Relaxed point defects in Cd3BeO4 (Pmn21)

Each is one defect in a periodic cell, named by the atoms that it adds and removes. Nearby atoms may have rearranged, and its site needn't be the most stable one. Unless it was free, the lattice is the bulk crystal's, which may come from another functional.

Sn in place of one O atom (Be8Cd24O31Sn, charge -2), loosely relaxed in r2SCAN:
64
Lattice="6.6661 5.8395 -5.4148 6.6661 -5.8395 -5.4148 -6.6661 5.8395 -5.4148" pbc="T T T"
O 6.633 4.873 -15.196
Be 6.561 4.636 -13.528
Cd 3.391 5.097 -13.325
O 8.064 3.927 -13.177
O 5.226 3.851 -13.091
O 3.388 7.123 -12.533
Be 3.335 1.015 -10.966
Cd 8.296 3.897 -10.99
O 1.788 1.725 -10.862
Cd 5.011 3.943 -10.888
Cd 0.121 6.795 -10.919
Be 3.417 6.99 -10.922
Be 9.99 1.054 -10.763
Cd 1.686 9.792 -10.839
Cd 6.571 0.908 -10.73
Cd 1.778 3.926 -10.598
O 8.567 1.815 -10.384
O 3.444 5.421 -10.437
O 4.596 1.861 -10.307
O 2.037 7.704 -10.3
O 3.228 -0.439 -10.112
O 10.029 -0.444 -10.106
O 6.705 4.74 -9.805
O 6.551 -1.017 -9.677
O -0.007 4.949 -9.719
Cd 1.438 0.773 -8.89
Cd -1.617 7.663 -8.308
Cd 8.313 1.963 -8.196
Be 6.713 4.803 -8.181
Cd 3.547 5.004 -8.182
Be -0.451 5.096 -8.244
Be 6.675 -0.953 -8.065
Cd 4.89 1.978 -8.103
Cd 1.736 7.609 -8.112
Cd -1.371 1.964 -7.995
Cd 3.464 -0.875 -7.863
O 6.605 0.649 -7.65
O -1.581 4.177 -7.702
Sn 1.694 3.131 -7.569
O 8.077 4.069 -7.602
O 5.379 -1.803 -7.472
O 8.072 -1.663 -7.482
O 5.449 4.026 -7.526
O 0.025 6.361 -7.498
O -0.118 0.239 -7.381
O 3.021 1.298 -7.104
O -3.139 6.719 -7.131
O 3.498 6.897 -7.007
Cd 6.28 -5.025 -5.697
Be 3.291 1.085 -5.456
Cd -1.776 4.092 -5.493
Cd 4.853 3.949 -5.396
Cd 5.056 -1.942 -5.322
Cd 0.163 0.949 -5.297
O 3.34 -0.56 -5.217
O 4.755 1.781 -5.076
O -1.866 1.942 -5.005
Cd 1.707 3.956 -5.037
O 4.644 -3.97 -4.735
O 2.104 1.736 -4.555
Cd 3.141 -0.81 -3.009
Cd -1.645 2.033 -2.855
O -0.022 0.581 -2.388
Cd 1.709 1.996 -2.386

Sn in place of one O atom (Be8Cd24O31Sn), loosely relaxed in r2SCAN:
64
Lattice="6.6661 5.8395 -5.4148 6.6661 -5.8395 -5.4148 -6.6661 5.8395 -5.4148" pbc="T T T"
Be 6.634 4.67 -13.562
Cd 3.506 5.12 -13.193
O 8.103 3.978 -13.097
O 5.324 3.938 -12.887
O 3.341 7.196 -12.497
Cd 6.543 0.898 -10.951
Be 3.369 0.975 -10.96
Cd 8.374 3.98 -10.917
Be 3.397 6.986 -10.876
Be 9.994 1.027 -10.813
Cd 1.684 3.922 -10.78
Cd 0.148 6.934 -10.821
Cd 1.661 9.77 -10.832
O 1.857 1.724 -10.724
Cd 5.056 3.914 -10.687
O 8.545 1.818 -10.478
O 3.366 5.346 -10.518
O 3.3 -0.547 -10.284
O 4.626 1.809 -10.277
O 2.084 7.711 -10.205
O 10.088 -0.429 -10.027
O -0.041 4.956 -9.872
O 6.76 4.89 -9.793
O -0.112 10.463 -9.79
O 6.495 -0.842 -9.662
Cd 1.701 1.377 -8.544
Be -0.523 5.3 -8.469
Cd -1.815 7.908 -8.35
Cd 8.268 1.819 -8.304
Cd 3.246 4.898 -8.266
Be 6.665 4.773 -8.174
Cd 3.453 -1.036 -8.112
Be 6.627 -0.97 -8.068
Cd 4.966 1.821 -8.07
Cd -1.499 1.919 -8.105
Cd 1.767 7.689 -8.02
O 5.245 3.987 -7.764
O 8.124 -1.777 -7.663
O -1.279 4.173 -7.68
O -0.105 6.58 -7.747
O 5.373 -1.927 -7.577
O -0.041 0.354 -7.611
O 7.967 3.901 -7.6
O 6.668 0.553 -7.493
Sn 1.017 3.579 -7.201
O 3.254 0.906 -7.068
O -3.152 6.73 -7.14
O 3.455 6.745 -7.03
Cd 4.805 4.014 -5.597
Cd 4.983 -1.912 -5.453
Cd 0.194 0.98 -5.481
Cd 6.458 -5.089 -5.372
Be 3.362 1.002 -5.419
Cd -1.677 3.945 -5.407
O 4.764 1.849 -5.094
O 3.389 -0.566 -4.85
O -1.852 1.825 -4.932
O 4.651 -3.953 -4.837
O 2.113 1.781 -4.646
Cd 1.749 4.001 -4.647
Cd -1.592 1.798 -2.769
Cd 3.163 -0.978 -2.723
Cd 1.641 1.821 -2.432
O -0.007 0.437 -2.11

Sn in place of one O atom (Be8Cd24O31Sn, charge +2), loosely relaxed in r2SCAN:
64
Lattice="6.6661 5.8395 -5.4148 6.6661 -5.8395 -5.4148 -6.6661 5.8395 -5.4148" pbc="T T T"
O 6.661 4.78 -15.23
Be 6.674 4.354 -13.766
Cd 3.423 5.116 -13.566
O 5.31 3.972 -13.13
O 8.082 4.126 -13.074
O 3.543 7.024 -12.465
Cd 1.83 4.139 -11.069
Be 3.279 1.009 -10.977
Cd 4.917 3.674 -10.998
Cd 6.674 0.859 -10.809
Be 9.999 1.019 -10.828
Cd 8.374 3.808 -10.836
Be 3.296 6.971 -10.835
Cd 1.71 9.681 -10.817
O 1.914 1.927 -10.639
O 1.839 7.556 -10.402
O 10.008 -0.537 -10.307
O 4.638 1.678 -10.326
O 8.638 1.761 -10.269
O 3.545 5.361 -10.327
Cd 5.831 6.285 -10.047
O 6.544 -1.088 -9.804
O 0.18 4.736 -9.773
O 6.583 4.295 -9.703
Cd 1.286 2.43 -8.658
Cd 3.496 -0.889 -8.287
Cd -1.697 7.644 -8.256
Be 6.673 -0.961 -8.2
Cd 4.919 1.89 -8.161
Cd 1.683 7.718 -8.198
Cd -1.386 1.915 -8.131
Cd 8.382 1.891 -8.096
Be 6.627 4.57 -8.102
Be 0.056 4.942 -8.137
Cd 3.393 5.033 -8.099
O 8.118 -1.734 -7.793
O 6.655 0.618 -7.718
O -1.381 4.117 -7.741
O -0.007 6.482 -7.609
O 5.224 3.944 -7.532
O 8.022 3.979 -7.545
O 1.434 4.243 -7.517
O 5.359 -1.642 -7.422
O -3.382 6.898 -7.19
O 3.078 0.978 -7.12
O 3.312 6.938 -7.037
Sn 1.091 0.687 -6.552
Cd -1.717 3.949 -5.591
Cd 6.659 -5.027 -5.541
Cd 6.614 0.756 -5.529
Be 3.411 1.007 -5.41
Cd 4.917 3.91 -5.392
Cd 1.657 3.98 -5.354
Cd 4.994 -1.889 -5.208
O 1.98 1.818 -4.967
O 4.738 1.765 -5.037
O -3.416 5.298 -4.997
O 4.752 -4.055 -4.903
O 3.28 -0.543 -4.911
O -2.228 2.049 -4.629
Cd 3.241 -0.905 -2.701
Cd 1.558 1.932 -2.748
O -0.101 0.471 -2.378
Cd -1.669 2.142 -2.403

Sn in place of one O atom (Be8Cd24O31Sn, charge +4), loosely relaxed in r2SCAN:
64
Lattice="6.6661 5.8395 -5.4148 6.6661 -5.8395 -5.4148 -6.6661 5.8395 -5.4148" pbc="T T T"
O 6.689 4.822 -15.197
Be 6.713 4.279 -13.722
Cd 3.594 5.116 -13.308
O 8.166 4.087 -13.138
O 5.412 3.929 -12.996
O 3.363 7.068 -12.461
Be 3.274 1.043 -10.951
Cd 8.393 3.856 -10.916
Cd 1.717 9.706 -10.947
Cd 6.53 0.91 -10.833
Be 10.004 1.046 -10.806
Cd 1.727 3.924 -10.826
Cd 4.98 3.884 -10.801
Cd 0.098 6.731 -10.815
Be 3.348 6.951 -10.84
O 1.753 1.77 -10.646
O 8.553 1.738 -10.393
O 3.36 5.329 -10.376
O 4.574 1.82 -10.326
O 3.199 -0.48 -10.18
O 1.986 7.676 -10.245
O 10.198 -0.461 -10.135
O 6.719 4.711 -9.86
O 6.427 -0.979 -9.689
O 0.107 4.821 -9.67
Cd 1.507 0.495 -8.897
Cd 8.297 1.848 -8.206
Cd 5.064 1.908 -8.18
Be 6.676 4.757 -8.233
Cd 3.437 5.008 -8.208
Be -0.379 5.122 -8.241
Cd -1.724 7.72 -8.242
Be 6.66 -0.973 -8.05
Cd -1.631 2.076 -8.11
Cd 1.741 7.687 -8.077
Cd 3.673 -0.973 -8.017
O 8.187 -1.689 -7.701
O 5.312 4.012 -7.653
O 7.998 3.962 -7.657
O -1.496 4.228 -7.633
O -0.001 6.469 -7.587
O 6.638 0.557 -7.542
O 5.477 -1.889 -7.396
O 0.343 1.52 -7.333
O 3.205 1.138 -7.193
O -3.308 6.826 -7.141
Sn 1.911 2.721 -7.025
O 3.42 6.812 -7.024
Cd 6.341 -4.985 -5.691
Be 3.397 1.029 -5.477
Cd 4.962 3.928 -5.494
Cd -1.814 3.987 -5.483
Cd 5.025 -1.85 -5.255
Cd -0.025 0.872 -5.184
O 3.3 -0.495 -5.019
O 4.752 1.802 -5.017
O 1.993 2.031 -5.032
O -1.954 1.89 -4.891
O 4.656 -3.944 -4.84
Cd 1.742 4.281 -4.637
Cd 3.136 -0.859 -2.83
Cd -1.683 1.97 -2.751
Cd 1.614 1.979 -2.517
O -0.005 0.536 -2.402

Sn in place of one O atom (Be8Cd24O31Sn, charge -1, atomic moments summing to 0.6 μB), loosely relaxed in r2SCAN:
64
Lattice="6.6661 5.8395 -5.4148 6.6661 -5.8395 -5.4148 -6.6661 5.8395 -5.4148" pbc="T T T"
O 6.633 4.893 -15.194
Be 6.559 4.645 -13.525
Cd 3.387 5.119 -13.337
O 8.069 3.941 -13.176
O 5.219 3.854 -13.119
O 3.356 7.139 -12.532
Be 3.33 1.02 -10.953
Cd 8.303 3.897 -10.991
O 1.77 1.745 -10.88
Cd 5.011 3.964 -10.917
Cd 0.148 6.777 -10.922
Be 3.408 7.003 -10.925
Be 9.979 1.046 -10.773
Cd 1.676 9.799 -10.823
Cd 6.548 0.906 -10.748
Cd 1.794 3.931 -10.626
O 8.55 1.804 -10.409
O 3.438 5.427 -10.445
O 4.591 1.884 -10.316
O 2.037 7.716 -10.277
O 10 -0.465 -10.131
O 3.206 -0.421 -10.075
O 6.704 4.707 -9.799
O 6.503 -1.01 -9.686
O 0.025 4.927 -9.722
Cd 1.399 0.779 -8.91
Be -0.422 5.099 -8.253
Cd -1.645 7.649 -8.284
Cd 8.301 1.978 -8.222
Be 6.707 4.8 -8.178
Cd 3.557 5.03 -8.199
Be 6.661 -0.945 -8.072
Cd 4.913 1.998 -8.125
Cd 1.743 7.619 -8.09
Cd -1.385 1.943 -7.964
Cd 3.459 -0.844 -7.84
O 6.609 0.658 -7.657
O -1.526 4.154 -7.706
Sn 1.746 3.085 -7.562
O 8.072 4.076 -7.586
O 5.368 -1.783 -7.454
O 8.072 -1.673 -7.528
O 5.437 4.037 -7.502
O 0.035 6.371 -7.513
O -0.12 0.239 -7.351
O 3.065 1.319 -7.085
O -3.132 6.664 -7.104
O 3.526 6.911 -7.015
Cd 6.236 -5.039 -5.734
Cd -1.818 4.111 -5.51
Be 3.329 1.077 -5.438
Cd 4.844 3.938 -5.368
Cd 5.082 -1.977 -5.302
Cd 0.181 0.936 -5.265
O 3.363 -0.577 -5.219
O 4.791 1.77 -5.055
O -1.858 1.952 -5.032
Cd 1.662 3.941 -4.993
O 4.63 -3.993 -4.706
O 2.133 1.72 -4.547
Cd 3.16 -0.842 -3.013
Cd -1.641 2.073 -2.884
O -0.04 0.589 -2.423
Cd 1.718 1.967 -2.378

Sn in place of one O atom (Be8Cd24O31Sn, charge +1, atomic moments summing to 0.6 μB), loosely relaxed in r2SCAN:
64
Lattice="6.6661 5.8395 -5.4148 6.6661 -5.8395 -5.4148 -6.6661 5.8395 -5.4148" pbc="T T T"
O 6.661 4.781 -15.232
Be 6.67 4.377 -13.763
Cd 3.403 5.107 -13.56
O 5.31 3.978 -13.132
O 8.064 4.167 -13.047
O 3.539 7.023 -12.456
Cd 1.827 4.146 -11.071
Be 3.275 1.005 -10.986
Cd 4.896 3.681 -10.999
Cd 6.665 0.876 -10.813
Be 10.002 1.028 -10.833
Cd 8.374 3.832 -10.819
Be 3.303 6.97 -10.824
Cd 1.695 9.678 -10.825
O 1.913 1.928 -10.668
O 1.849 7.562 -10.378
O 10.017 -0.522 -10.304
O 4.624 1.675 -10.32
O 8.638 1.765 -10.282
O 3.54 5.365 -10.323
Cd 5.85 6.27 -10.055
O 6.544 -1.066 -9.802
O 0.174 4.728 -9.768
O 6.565 4.238 -9.694
Cd 1.281 2.423 -8.693
Cd 3.469 -0.894 -8.292
Cd -1.683 7.651 -8.254
Be 6.664 -0.96 -8.197
Cd 4.916 1.879 -8.154
Cd 1.685 7.744 -8.177
Cd -1.4 1.912 -8.145
Cd 8.385 1.876 -8.107
Be 6.62 4.55 -8.102
Be 0.061 4.936 -8.133
Cd 3.402 5.038 -8.103
O 8.096 -1.747 -7.792
O 6.652 0.614 -7.708
O -1.362 4.108 -7.72
O 8.026 3.967 -7.556
O 0.003 6.479 -7.613
O 5.224 3.926 -7.514
O 1.442 4.235 -7.523
O 5.345 -1.645 -7.44
O -3.373 6.891 -7.199
O 3.08 0.965 -7.1
O 3.317 6.942 -7.042
Sn 1.08 0.721 -6.558
Cd 6.649 -5.03 -5.552
Cd -1.717 3.95 -5.572
Cd 6.64 0.758 -5.516
Be 3.421 1.006 -5.408
Cd 4.911 3.904 -5.375
Cd 1.656 4.013 -5.356
Cd 4.998 -1.882 -5.231
O 4.76 1.754 -5.036
O 2.03 1.855 -4.973
O -3.426 5.297 -5.008
O 4.746 -4.041 -4.909
O 3.289 -0.541 -4.891
O -2.228 2.047 -4.627
Cd 1.561 1.917 -2.76
Cd 3.262 -0.921 -2.689
O -0.098 0.446 -2.386
Cd -1.661 2.127 -2.429

Sn in place of one O atom (Be8Cd24O31Sn, charge +3, atomic moments summing to 0.6 μB), loosely relaxed in r2SCAN:
64
Lattice="6.6661 5.8395 -5.4148 6.6661 -5.8395 -5.4148 -6.6661 5.8395 -5.4148" pbc="T T T"
O 6.666 4.802 -15.096
Be 6.666 4.818 -13.481
O 5.271 4.077 -12.945
O 8.061 4.076 -12.949
O 3.131 6.81 -12.413
Cd 6.665 1.045 -10.908
Cd 0.005 0.86 -10.777
Be 3.309 1.035 -10.811
Be 10.02 1.038 -10.814
Cd 4.925 4.02 -10.78
Cd 8.405 4.033 -10.783
Be 3.232 6.819 -10.786
Cd 1.637 9.765 -10.761
O 4.7 1.856 -10.383
O 8.63 1.866 -10.391
O 4.675 7.554 -10.358
Cd 1.673 3.787 -10.195
O 3.205 5.269 -10.203
Cd -0.01 6.931 -10.232
O 1.954 1.695 -10.1
O 1.988 7.689 -10.129
O 6.663 4.723 -9.691
Be 6.667 -1.076 -9.095
O 6.667 0.463 -8.341
Cd 3.295 -0.872 -8.187
Cd 10.026 -0.875 -8.157
Cd 5.016 1.986 -8.197
Cd 8.316 1.987 -8.206
O 5.386 -1.741 -8.124
O 7.937 -1.741 -8.118
Be 6.664 4.793 -8.074
Cd -3.453 5.065 -7.965
Cd 3.451 5.059 -7.997
Cd -1.703 1.716 -7.921
Cd 1.706 1.723 -7.892
O -1.38 4.001 -7.856
O 1.378 4.004 -7.859
O -0.005 6.358 -7.86
Cd -1.734 7.828 -7.916
Cd 1.728 7.825 -7.914
Be -0.001 4.784 -7.707
O -0.001 0.508 -7.458
O 5.301 4.013 -7.521
O 8.024 4.011 -7.522
O 3.545 0.949 -6.996
O -3.469 6.989 -7.003
O 3.455 6.965 -7.008
Sn 6.656 -0.853 -6.756
Cd -1.926 3.767 -5.585
Cd 1.937 3.791 -5.587
Be 3.427 0.984 -5.369
Cd -0.009 0.809 -5.285
Cd 5.018 3.942 -5.344
O 0 4.693 -5.202
O 1.976 1.728 -4.971
O -3.315 5.282 -4.952
O 3.314 5.298 -4.921
Cd 4.974 -2.031 -4.768
O 3.444 -0.553 -4.759
O 4.718 -4.127 -4.714
O 4.664 1.863 -4.713
Cd -1.594 1.899 -2.761
Cd 1.589 1.898 -2.786
O 0.001 0.538 -2.139
